Relaxed structures from a DFT study of In on Si's site at the extrinsic stacking fault on (111) in Si (Fd-3m)

They can include metastable forms, forms that only their symmetry keeps from distorting, and reference structures, such as a clean host or a free molecule. Many lattices were held, and may come from another functional. Learned potentials proposed many of the starting structures, and made any amorphous part.

A periodic cell with the fault and a point defect at one site (1 In and 239 Si atoms), relaxed in r2SCAN:
240
Lattice="11.54 -6.6626 0 0 13.3252 0 0 0 31.4439" pbc="T T T"
Si 9.591 -3.325 2.338
Si 3.847 -0.152 2.275
Si 0.007 0.004 2.337
Si 7.686 0.004 2.337
Si 11.522 0.019 2.338
Si 9.642 3.338 2.338
Si 1.792 3.407 2.275
Si 5.902 3.407 2.275
Si 3.846 6.654 2.337
Si 7.711 6.681 2.338
Si 1.916 9.969 2.338
Si 5.777 9.969 2.338
Si 7.693 -4.442 3.126
Si 11.505 -4.431 3.119
Si 5.778 -1.146 3.119
Si 9.61 -1.107 3.123
In 3.847 2.221 3.134
Si 7.728 2.231 3.119
Si 1.897 5.577 3.119
Si 5.796 5.577 3.119
Si 9.623 5.556 3.123
Si 0 8.884 3.126
Si 3.847 8.876 3.123
Si 1.915 12.18 3.119
Si 7.693 -4.442 5.483
Si 1.928 -1.105 5.48
Si 5.765 -1.105 5.48
Si 9.613 -1.108 5.48
Si 0.007 2.223 5.48
Si 7.686 2.223 5.48
Si 1.925 5.545 5.48
Si 5.768 5.545 5.479
Si 9.62 5.554 5.48
Si 0 8.883 5.483
Si 3.847 8.879 5.48
Si 3.847 2.221 5.647
Si 9.621 -5.549 6.267
Si 7.689 -2.218 6.266
Si 11.538 -2.22 6.266
Si 1.913 1.104 6.313
Si 5.781 1.104 6.313
Si 9.612 1.113 6.266
Si 7.695 4.443 6.266
Si 3.847 4.454 6.313
Si 1.923 7.768 6.266
Si 5.77 7.768 6.266
Si 0.005 11.107 6.266
Si 3.847 11.102 6.266
Si 3.847 -2.221 8.622
Si 7.695 -2.22 8.624
Si 9.617 1.109 8.624
Si 0 4.442 8.622
Si 7.693 4.442 8.622
Si 11.539 4.442 8.624
Si 1.924 7.774 8.624
Si 5.769 7.774 8.624
Si 9.617 7.772 8.624
Si 1.902 1.098 8.654
Si 5.792 1.098 8.654
Si 3.847 4.467 8.654
Si 5.771 -3.33 9.407
Si 9.617 -3.333 9.408
Si 3.847 0 9.412
Si 7.708 -0.008 9.432
Si 1.923 3.332 9.412
Si 5.77 3.332 9.411
Si 9.616 3.33 9.408
Si 0.001 6.663 9.407
Si 3.847 6.679 9.432
Si 7.692 6.663 9.408
Si 11.526 6.654 9.432
Si 1.923 9.995 9.408
Si 5.77 -3.33 11.761
Si 9.617 -3.332 11.761
Si 3.847 -0.002 11.763
Si 7.703 -0.005 11.777
Si 1.922 3.332 11.763
Si 5.772 3.333 11.763
Si 9.616 3.331 11.761
Si 0.001 6.663 11.761
Si 3.847 6.674 11.777
Si 7.693 6.663 11.761
Si 11.531 6.657 11.777
Si 1.923 9.995 11.761
Si 7.693 -4.442 12.55
Si 3.847 2.221 12.548
Si 0 8.883 12.55
Si 1.922 -1.111 12.552
Si 5.772 -1.111 12.552
Si 9.624 -1.115 12.559
Si -0.001 2.22 12.552
Si 7.695 2.22 12.552
Si 9.61 5.548 12.559
Si 1.924 5.554 12.552
Si 5.77 5.554 12.552
Si 3.847 8.892 12.559
Si 7.693 -4.442 14.922
Si 1.923 -1.111 14.923
Si 5.771 -1.111 14.923
Si 9.62 -1.112 14.928
Si 0 2.221 14.924
Si 3.847 2.221 14.92
Si 7.694 2.221 14.923
Si 1.923 5.553 14.923
Si 5.77 5.553 14.923
Si 9.614 5.55 14.928
Si 0 8.883 14.922
Si 3.847 8.887 14.928
Si 5.771 -3.33 15.713
Si 9.617 -3.333 15.713
Si -0.001 0 15.711
Si 3.847 0 15.71
Si 7.694 0 15.711
Si 1.924 3.331 15.71
Si 5.77 3.331 15.71
Si 9.617 3.33 15.713
Si 0.001 6.663 15.713
Si 3.847 6.664 15.711
Si 7.692 6.664 15.713
Si 1.922 9.995 15.713
Si 5.771 -3.331 18.061
Si 9.617 -3.332 18.061
Si 0 0 18.06
Si 3.847 0 18.058
Si 7.694 0 18.06
Si 1.924 3.331 18.058
Si 5.77 3.331 18.058
Si 9.617 3.331 18.061
Si 0.001 6.663 18.062
Si 3.847 6.663 18.06
Si 7.693 6.663 18.061
Si 1.923 9.994 18.061
Si 9.617 -5.552 18.848
Si 3.847 -2.22 18.848
Si 7.694 -2.221 18.848
Si 1.924 1.111 18.846
Si 5.77 1.111 18.846
Si 9.617 1.11 18.848
Si 0.001 4.442 18.848
Si 3.847 4.441 18.846
Si 7.693 4.442 18.848
Si 1.924 7.773 18.848
Si 5.77 7.773 18.848
Si 0 11.105 18.848
Si 9.617 -5.552 21.219
Si 3.847 -2.22 21.219
Si 7.694 -2.221 21.219
Si 1.925 1.111 21.217
Si 5.769 1.111 21.217
Si 9.617 1.11 21.219
Si 0.001 4.442 21.22
Si 3.847 4.44 21.217
Si 7.693 4.442 21.22
Si 1.924 7.773 21.219
Si 5.77 7.773 21.219
Si 0 11.104 21.219
Si 5.771 -3.331 22.007
Si 9.617 -3.332 22.007
Si 0.002 0.001 22.002
Si 3.847 0.001 22.008
Si 7.692 0.001 22.003
Si 1.924 3.331 22.008
Si 5.77 3.331 22.008
Si 9.617 3.331 22.007
Si 0.001 6.663 22.007
Si 3.847 6.661 22.003
Si 7.693 6.663 22.007
Si 1.923 9.994 22.007
Si 5.77 -3.332 24.359
Si 9.617 -3.331 24.359
Si 0.004 0.002 24.351
Si 3.847 0.001 24.36
Si 7.69 0.002 24.352
Si 1.924 3.331 24.36
Si 5.77 3.331 24.36
Si 9.617 3.332 24.359
Si 0 6.663 24.359
Si 3.847 6.658 24.352
Si 7.694 6.663 24.359
Si 1.924 9.993 24.359
Si 7.694 -4.442 25.143
Si 1.923 -1.11 25.142
Si 5.771 -1.11 25.142
Si 9.611 -1.107 25.133
Si 0.001 2.22 25.142
Si 3.847 2.221 25.148
Si 7.694 2.22 25.142
Si 1.924 5.552 25.142
Si 5.77 5.552 25.142
Si 9.623 5.556 25.134
Si 0 8.884 25.143
Si 3.847 8.877 25.134
Si 7.694 -4.442 27.498
Si 1.925 -1.111 27.495
Si 5.769 -1.111 27.495
Si 9.605 -1.104 27.483
Si 0.001 2.222 27.495
Si 3.847 2.221 27.503
Si 7.693 2.222 27.495
Si 1.923 5.551 27.495
Si 5.771 5.551 27.495
Si 9.628 5.559 27.483
Si 0 8.883 27.498
Si 3.847 8.87 27.483
Si 9.619 -5.551 28.282
Si 7.691 -2.221 28.282
Si 11.525 -2.212 28.259
Si 1.923 1.11 28.287
Si 5.771 1.11 28.287
Si 9.615 1.112 28.281
Si 3.847 4.443 28.287
Si 7.708 4.45 28.259
Si 1.923 7.771 28.282
Si 5.771 7.771 28.282
Si 0.003 11.105 28.282
Si 3.847 11.087 28.259
Si 9.618 -5.55 30.637
Si 7.691 -2.221 30.637
Si 11.523 -2.211 30.603
Si 1.924 1.111 30.643
Si 5.769 1.111 30.642
Si 9.616 1.112 30.637
Si 3.847 4.441 30.643
Si 7.711 4.452 30.603
Si 1.922 7.771 30.637
Si 5.771 7.771 30.637
Si 0.002 11.104 30.637
Si 3.847 11.084 30.603
Si 9.616 -3.329 31.423
Si 0 0 31.426
Si 3.847 -0.035 31.395
Si 7.694 0 31.426
Si 11.537 0 31.423
Si 1.893 3.349 31.395
Si 5.8 3.349 31.395
Si 9.618 3.334 31.423
Si 3.847 6.663 31.426
Si 7.696 6.662 31.423
Si 1.925 9.992 31.423
Si 5.769 9.992 31.423

A periodic cell with the fault and a point defect at one site (1 In and 239 Si atoms), relaxed in r2SCAN:
240
Lattice="11.54 -6.6626 0 0 13.3252 0 0 0 31.4439" pbc="T T T"
Si 5.766 -3.329 2.34
Si 9.619 -3.339 2.34
Si 3.84 0.002 2.34
Si 7.693 0 2.344
Si 1.922 3.324 2.34
Si 5.774 3.333 2.34
Si 9.622 3.336 2.34
Si 0 6.658 2.34
Si 3.847 6.662 2.344
Si 7.7 6.664 2.34
Si 1.918 9.999 2.34
Si 0 0 2.509
Si 7.691 -4.441 3.126
Si 5.765 -1.108 3.127
Si 9.617 -1.116 3.127
Si 3.849 2.222 3.126
Si 7.698 2.224 3.127
Si 1.923 5.546 3.127
Si 5.775 5.555 3.127
Si 0 8.881 3.126
Si 3.842 8.886 3.127
Si 1.935 -1.117 3.173
Si 0 2.233 3.173
Si 9.606 5.545 3.173
Si 7.694 -4.442 5.482
Si 1.946 -1.123 5.514
Si 5.77 -1.112 5.484
Si 9.618 -1.11 5.484
Si 0 2.246 5.514
Si 3.847 2.221 5.482
Si 7.692 2.222 5.484
Si 9.595 5.539 5.514
Si 1.922 5.553 5.484
Si 5.771 5.551 5.484
Si 0 8.883 5.482
Si 3.848 8.884 5.484
Si 9.617 -5.552 6.272
Si 3.861 -2.229 6.294
Si 7.695 -2.221 6.268
Si 1.924 1.111 6.272
Si 5.77 1.11 6.268
Si 9.616 1.111 6.268
Si 3.846 4.442 6.268
Si 7.679 4.434 6.294
Si 0 4.458 6.294
Si 1.925 7.774 6.268
Si 5.771 7.772 6.268
Si 0 11.104 6.272
Si 9.615 -5.551 8.625
Si 3.856 -2.226 8.641
Si 7.695 -2.221 8.623
Si 1.926 1.112 8.625
Si 5.77 1.11 8.623
Si 9.617 1.112 8.623
Si 3.846 4.442 8.623
Si 7.685 4.437 8.641
Si 0 4.453 8.641
Si 1.924 7.774 8.623
Si 5.771 7.773 8.623
Si 0.001 11.102 8.625
Si 5.778 -3.335 9.417
Si 9.617 -3.33 9.411
Si 0 0 9.406
Si 3.848 0 9.411
Si 7.694 0 9.407
Si 1.924 3.333 9.411
Si 5.763 3.328 9.417
Si 9.616 3.331 9.411
Si 0 6.671 9.417
Si 3.847 6.663 9.407
Si 7.693 6.662 9.411
Si 1.925 9.994 9.411
Si 5.774 -3.333 11.766
Si 9.617 -3.33 11.762
Si 0.001 0 11.758
Si 3.848 0.001 11.762
Si 7.694 0 11.759
Si 1.924 3.332 11.762
Si 5.767 3.329 11.766
Si 9.617 3.331 11.762
Si 0 6.668 11.766
Si 3.847 6.663 11.759
Si 7.693 6.663 11.762
Si 1.924 9.994 11.762
Si 1.924 -1.11 12.548
Si 5.771 -1.11 12.549
Si 9.617 -1.109 12.549
Si 0 2.221 12.548
Si 7.693 2.221 12.549
Si 1.924 5.554 12.549
Si 5.77 5.552 12.549
Si 9.617 5.553 12.548
Si 3.848 8.883 12.549
Si 7.696 -4.443 12.553
Si 3.845 2.22 12.553
Si 0.001 8.887 12.553
Si 7.694 -4.442 14.922
Si 1.923 -1.11 14.919
Si 5.77 -1.11 14.92
Si 9.617 -1.11 14.921
Si 0 2.221 14.919
Si 3.846 2.221 14.922
Si 7.694 2.221 14.92
Si 1.924 5.553 14.92
Si 5.77 5.553 14.92
Si 9.617 5.553 14.919
Si 0 8.884 14.922
Si 3.847 8.884 14.92
Si 5.77 -3.331 15.708
Si 9.617 -3.331 15.708
Si 0 0 15.708
Si 3.847 0 15.708
Si 7.694 0 15.708
Si 1.923 3.331 15.708
Si 5.77 3.332 15.708
Si 9.617 3.332 15.708
Si 0 6.663 15.708
Si 3.847 6.663 15.708
Si 7.694 6.663 15.708
Si 1.924 9.995 15.708
Si 5.77 -3.331 18.057
Si 9.616 -3.332 18.056
Si 0 0 18.057
Si 3.846 0.001 18.056
Si 7.693 0 18.057
Si 1.924 3.331 18.056
Si 5.77 3.332 18.057
Si 9.618 3.331 18.056
Si 0 6.662 18.057
Si 3.847 6.663 18.057
Si 7.694 6.664 18.056
Si 1.923 9.994 18.056
Si 9.617 -5.552 18.846
Si 3.845 -2.22 18.84
Si 7.694 -2.221 18.844
Si 1.923 1.11 18.846
Si 5.77 1.111 18.844
Si 9.617 1.111 18.844
Si 0 4.44 18.841
Si 3.847 4.442 18.844
Si 7.695 4.443 18.84
Si 1.924 7.773 18.844
Si 5.77 7.773 18.844
Si 0 11.105 18.846
Si 9.617 -5.552 21.218
Si 3.843 -2.219 21.209
Si 7.693 -2.221 21.216
Si 1.923 1.11 21.218
Si 5.771 1.111 21.216
Si 9.617 1.11 21.216
Si 0 4.437 21.209
Si 3.847 4.442 21.216
Si 7.697 4.444 21.209
Si 1.923 7.773 21.216
Si 5.77 7.773 21.216
Si 0 11.105 21.218
Si 5.764 -3.328 21.995
Si 9.617 -3.331 22.004
Si 0 0 22.01
Si 3.847 -0.001 22.004
Si 7.693 0 22.005
Si 1.923 3.332 22.004
Si 5.776 3.335 21.995
Si 9.616 3.332 22.004
Si 0 6.656 21.996
Si 3.847 6.663 22.005
Si 7.693 6.662 22.004
Si 1.924 9.994 22.004
Si 5.759 -3.325 24.343
Si 5.781 3.338 24.343
Si 0 6.649 24.344
Si 9.616 -3.333 24.356
Si 0 0 24.363
Si 3.846 0.001 24.355
Si 7.693 0 24.358
Si 1.924 3.33 24.355
Si 9.618 3.331 24.356
Si 3.847 6.663 24.358
Si 7.694 6.664 24.356
Si 1.922 9.994 24.356
Si 7.678 -4.433 25.119
Si 1.924 -1.111 25.148
Si 5.768 -1.109 25.142
Si 9.616 -1.113 25.142
Si 0 2.222 25.148
Si 3.861 2.229 25.119
Si 7.696 2.221 25.142
Si 1.924 5.55 25.142
Si 5.772 5.554 25.142
Si 9.616 5.551 25.148
Si 0 8.866 25.119
Si 3.844 8.884 25.142
Si 7.676 -4.432 27.463
Si 1.922 -1.11 27.503
Si 5.769 -1.108 27.497
Si 9.615 -1.113 27.497
Si 0 2.22 27.503
Si 3.864 2.231 27.463
Si 7.696 2.22 27.497
Si 1.925 5.55 27.497
Si 5.771 5.554 27.497
Si 9.617 5.552 27.503
Si 0 8.863 27.463
Si 3.844 8.883 27.497
Si 9.586 -5.535 28.256
Si 3.847 -2.221 28.285
Si 7.69 -2.221 28.283
Si 1.953 1.128 28.256
Si 5.771 1.113 28.283
Si 9.618 1.108 28.283
Si 0 4.442 28.285
Si 3.849 4.441 28.283
Si 7.693 4.441 28.285
Si 1.922 7.771 28.283
Si 5.769 7.775 28.283
Si 0 11.069 28.256
Si 9.485 -5.477 30.58
Si 3.839 -2.217 30.641
Si 7.675 -2.202 30.642
Si 5.795 1.116 30.642
Si 9.609 1.085 30.642
Si 2.055 1.186 30.58
Si 0 4.433 30.641
Si 7.701 4.446 30.641
Si 3.865 4.46 30.642
Si 1.931 7.748 30.642
Si 5.745 7.779 30.642
Si 0 10.952 30.58
Si 5.763 -3.328 31.427
Si 9.59 -3.307 31.423
In 0 -0.001 31.44
Si 3.881 0.01 31.423
Si 7.693 0 31.431
Si 5.776 3.335 31.427
Si 9.608 3.296 31.423
Si 1.95 3.356 31.423
Si 0 6.655 31.427
Si 3.847 6.662 31.431
Si 7.659 6.673 31.423
Si 1.932 9.958 31.423
